Relaxed surfaces of CuZnF5 (P21/c)

Miller indices refer to the conventional cell with roughly a = 5.0 Å, b = 9.6 Å, c = 7.1 Å, beta = 109.4°. A slab's termination, or an adsorbate's site, needn't be the most stable one. Unless it was free, the lattice is the bulk crystal's, which may come from another functional.

A (10-1) slab (20 Cu, 100 F and 20 Zn atoms, net moment 4 μB), relaxed in r2SCAN+U with the first 34 atoms held:
140
Lattice="7.1713 0 0 0 9.5825 0 0 0 38.2071" pbc="T T F"
F 2.882 8.583 16.416
Cu 5.854 2.343 16.485
Zn 1.208 0.096 16.711
Zn 1.366 4.888 16.823
Cu 3.891 7.134 17.05
F 6.863 3.792 17.118
F 2.315 1.432 17.503
F 4.852 5.631 17.591
F 6.667 1.142 17.736
F 4.59 2.959 17.736
F 2.449 6.623 18.135
F 0.372 8.44 18.135
F 2.187 3.952 18.279
F 4.724 8.15 18.367
Cu 3.148 2.448 18.821
F 0.176 5.79 18.752
Zn 5.674 4.695 19.047
Zn 5.831 9.486 19.16
Cu 1.186 7.24 19.386
F 4.157 0.999 19.455
F 6.781 3.359 19.84
F 2.146 8.743 19.928
F 1.885 1.832 20.072
F 3.961 3.649 20.072
F 4.838 5.934 20.471
F 6.914 7.75 20.471
F 6.653 0.84 20.616
F 2.018 6.223 20.704
F 4.642 8.583 21.089
Cu 0.442 2.343 21.158
Zn 2.968 0.096 21.384
Zn 3.125 4.888 21.496
Cu 5.651 7.134 21.723
F 1.451 3.792 21.791
F 6.423 8.97 7.686
F 1.677 8.629 7.955
F 6.231 2.187 8.089
F 3.63 1.345 8.2
Cu 0.266 7.633 8.245
F 1.346 3.548 8.597
F 1.276 6.248 8.563
F 5.993 6.714 8.677
Zn 5.312 0.616 8.758
F 4.005 8.541 8.954
Zn 2.45 0.343 9.286
F 3.755 5.881 9.505
Cu 7.143 2.778 9.588
F 0.705 0.999 9.676
Zn 2.22 4.761 9.847
F 6.261 4.359 9.884
Cu 4.809 7.265 10.113
F 3.539 3.426 10.382
F 5.896 8.836 10.465
F 5.678 1.832 10.595
F 3.217 0.883 10.997
F 0.943 3.379 11.072
F 1.297 5.938 11.171
F 3.494 7.754 11.321
F 5.75 6.375 11.444
Cu 4.17 2.327 11.718
F 1.069 8.528 11.727
Zn 6.771 4.765 11.91
Zn 6.614 9.552 12.195
Cu 2.117 7.136 12.435
F 5.148 3.732 12.469
F 0.554 1.383 12.807
F 3.088 5.619 12.942
F 4.896 1.041 12.953
F 2.855 2.886 12.964
F 0.399 3.965 13.541
F 0.688 6.629 13.521
F 5.713 8.367 13.494
F 2.887 8.163 13.769
Cu 1.38 2.472 14.078
F 5.565 5.77 14.188
Zn 3.913 4.691 14.4
Zn 4.032 9.495 14.508
F 2.392 1.035 14.771
Cu 6.59 7.217 14.757
F 4.992 3.322 15.165
F 0.357 8.771 15.245
F 2.195 3.681 15.321
F 0.125 1.878 15.37
F 3.064 5.936 15.814
F 5.163 7.765 15.837
F 4.911 0.831 15.927
F 0.273 6.262 16.091
F 4.06 1.471 22.116
F 6.593 5.623 22.281
F 1.269 1.144 22.393
F 6.342 2.974 22.37
F 4.208 6.669 22.837
F 2.139 8.473 22.887
F 3.977 3.98 22.962
F 6.513 8.113 23.042
F 1.941 5.826 23.436
Cu 4.915 2.426 23.45
Zn 0.302 4.703 23.699
Zn 0.421 9.483 23.807
F 5.94 0.978 24.019
Cu 2.953 7.263 24.129
F 1.446 3.372 24.438
F 3.645 1.838 24.686
F 5.792 3.575 24.713
F 3.934 8.757 24.666
F 1.478 7.677 25.243
F 1.246 0.828 25.265
F 6.609 5.832 25.254
F 3.779 6.174 25.401
F 6.356 8.523 25.738
Cu 2.216 2.345 25.772
Zn 4.891 4.761 26.012
Zn 4.734 9.557 26.297
F 3.265 3.737 26.481
Cu 0.163 7.118 26.489
F 5.755 1.584 26.763
F 0.839 2.963 26.886
F 3.036 1.146 27.036
F 3.39 8.17 27.135
F 1.116 5.674 27.21
F 5.827 6.623 27.612
F 5.608 4.045 27.742
F 0.794 8.218 27.825
Cu 6.696 2.474 28.094
F 5.243 9.15 28.323
Zn 2.113 9.552 28.36
F 3.629 5.79 28.531
Cu 4.361 7.569 28.619
F 0.578 1.089 28.702
Zn 1.884 5.134 28.921
F 0.328 3.75 29.253
Zn 6.193 5.407 29.449
F 5.512 1.923 29.53
F 3.058 1.457 29.644
F 2.987 8.339 29.61
Cu 4.067 2.842 29.962
F 0.703 6.136 30.007
F 5.274 6.978 30.118
F 2.657 3.838 30.252
F 5.082 4.179 30.521

A (102) slab (20 Cu, 100 F and 20 Zn atoms), relaxed in r2SCAN+U with the first 64 atoms held:
140
Lattice="9.5825 0 0 0 14.1461 0 0 0 28.0535" pbc="T T F"
F 1.432 4.128 11.591
F 3.952 4.915 11.568
F 3.359 11.202 11.591
F 0.84 11.988 11.568
F 8.15 0.267 11.724
F 8.743 6.554 11.748
F 6.223 7.34 11.724
F 5.631 13.627 11.748
F 6.623 4.737 11.808
F 7.75 11.81 11.808
F 8.583 2.975 12.007
F 5.79 10.048 12.007
F 5.934 2.337 12.119
F 8.44 9.41 12.119
Cu 2.448 5.323 12.592
Cu 2.343 12.396 12.592
Zn 4.695 0.814 12.757
Zn 0.096 7.887 12.757
Zn 9.486 0.904 12.928
Zn 4.888 7.977 12.928
Cu 7.134 3.468 13.092
Cu 7.24 10.541 13.092
F 3.649 6.454 13.566
F 1.142 13.527 13.566
F 0.999 5.816 13.677
F 3.792 12.889 13.677
F 0.84 2.237 13.937
F 2.959 4.055 13.877
F 3.952 9.31 13.937
F 1.832 11.128 13.877
F 3.359 1.451 13.96
F 1.432 8.524 13.96
F 5.631 3.877 14.117
F 8.15 4.663 14.093
F 8.743 10.95 14.117
F 6.223 11.736 14.093
F 7.75 2.059 14.177
F 6.623 9.132 14.177
F 5.79 0.298 14.376
F 8.583 7.371 14.376
F 5.934 6.733 14.488
F 8.44 13.806 14.488
Cu 2.343 2.646 14.961
Cu 2.448 9.719 14.961
Zn 4.695 5.21 15.126
Zn 0.096 12.283 15.126
Zn 9.486 5.3 15.297
Zn 4.888 12.373 15.297
Cu 7.24 0.791 15.461
Cu 7.134 7.864 15.461
F 1.142 3.777 15.935
F 3.649 10.85 15.935
F 3.792 3.139 16.046
F 0.999 10.212 16.046
F 1.832 1.377 16.246
F 2.959 8.45 16.246
F 3.359 5.847 16.329
F 0.84 6.633 16.306
F 1.432 12.92 16.329
F 3.952 13.706 16.306
F 8.743 1.199 16.486
F 6.223 1.985 16.462
F 5.631 8.272 16.486
F 8.15 9.058 16.462
F 5.533 2.018 6.68
F 8.841 9.091 6.68
F 7.811 1.819 7.636
F 6.563 8.892 7.636
Cu 6.234 2.484 8.159
Cu 8.14 9.557 8.159
F 4.719 3.252 8.727
F 0.073 10.325 8.727
F 3.554 0.813 8.843
F 1.237 7.887 8.843
Zn 8.874 0.755 9.023
Zn 5.5 7.828 9.023
F 1.114 0.034 9.167
F 0.25 2.469 9.206
F 3.677 7.107 9.167
F 4.542 9.542 9.206
F 6.891 0.549 9.537
F 7.483 7.622 9.537
F 5.821 5.811 9.577
F 8.553 12.884 9.577
F 6.87 3.074 9.723
F 8.478 5.144 9.681
F 7.504 10.147 9.723
F 5.896 12.217 9.681
Cu 2.408 0.922 10.179
Cu 2.383 7.995 10.179
Zn 9.492 3.779 10.497
Zn 4.882 10.852 10.497
Zn 5.038 3.582 10.663
Cu 7.28 6.189 10.677
Zn 9.335 10.655 10.663
Cu 7.093 13.262 10.677
F 3.706 1.998 11.143
F 1.085 9.07 11.143
F 1.058 1.381 11.402
F 1.859 6.669 11.408
F 3.733 8.454 11.402
F 2.932 13.742 11.408
F 7.724 6.518 16.646
F 6.65 13.591 16.646
F 5.849 4.733 16.652
F 8.524 11.806 16.652
F 8.497 4.116 16.91
F 5.876 11.19 16.91
Zn 0.247 2.532 17.39
Cu 2.302 6.998 17.377
Zn 4.544 9.605 17.39
Cu 2.489 14.071 17.377
Zn 4.701 2.335 17.557
Zn 0.09 9.408 17.557
Cu 7.199 5.192 17.874
Cu 7.174 12.265 17.874
F 2.079 3.04 18.33
F 2.713 10.113 18.33
F 3.687 0.97 18.372
F 1.105 8.043 18.372
F 1.029 0.303 18.476
F 2.1 5.565 18.517
F 3.762 7.376 18.476
F 2.691 12.638 18.517
F 5.041 3.645 18.848
F 9.333 10.718 18.848
F 5.905 6.08 18.886
F 8.468 13.153 18.886
Zn 4.083 5.359 19.03
Zn 0.709 12.432 19.03
F 8.345 5.301 19.21
F 6.028 12.373 19.211
F 9.51 2.862 19.326
F 4.864 9.935 19.326
Cu 1.442 3.63 19.894
Cu 3.349 10.703 19.894
F 3.02 4.295 20.417
F 1.772 11.368 20.417
F 0.742 4.096 21.374
F 4.05 11.169 21.374
